Relaxed crystal structures

Be2B2O3 (I41/amd), relaxed in r2SCAN:
{"group": "I4_1/amd", "origin": 1, "cell": {"a": 2.728, "c": 26.027}, "sites": [["O", "4a", 0, 0, 0], ["Be", "8e", 0, 0, 0.286], ["O", "8e", 0, 0, 0.5708], ["B", "8e", 0, 0, 0.8577]]}

BeO (Pbca), relaxed in r2SCAN:
{"group": "Pbca", "cell": {"a": 5.351, "b": 4.664, "c": 4.559}, "sites": [["Be", "8c", 0.1331, 0.4133, 0.3303], ["O", "8c", 0.1329, 0.0921, 0.198]]}

BeO (Pbam), relaxed in r2SCAN:
{"group": "Pbam", "cell": {"a": 9.33, "b": 4.437, "c": 2.691}, "sites": [["Be", "4g", 0.0874, 0.3273, 0], ["O", "4g", 0.0878, 0.705, 0], ["O", "4h", 0.1657, 0.2032, 0.5], ["Be", "4h", 0.1656, 0.8298, 0.5]]}

BeO (Pnnm), relaxed in r2SCAN:
{"group": "Pnnm", "cell": {"a": 13.995, "b": 4.411, "c": 2.691}, "sites": [["Be", "4g", 0.0583, 0.3277, 0], ["O", "4g", 0.0583, 0.7063, 0], ["Be", "4g", 0.2773, 0.8294, 0], ["O", "4g", 0.2773, 0.2062, 0], ["Be", "4g", 0.3892, 0.3298, 0], ["O", "4g", 0.389, 0.7045, 0]]}
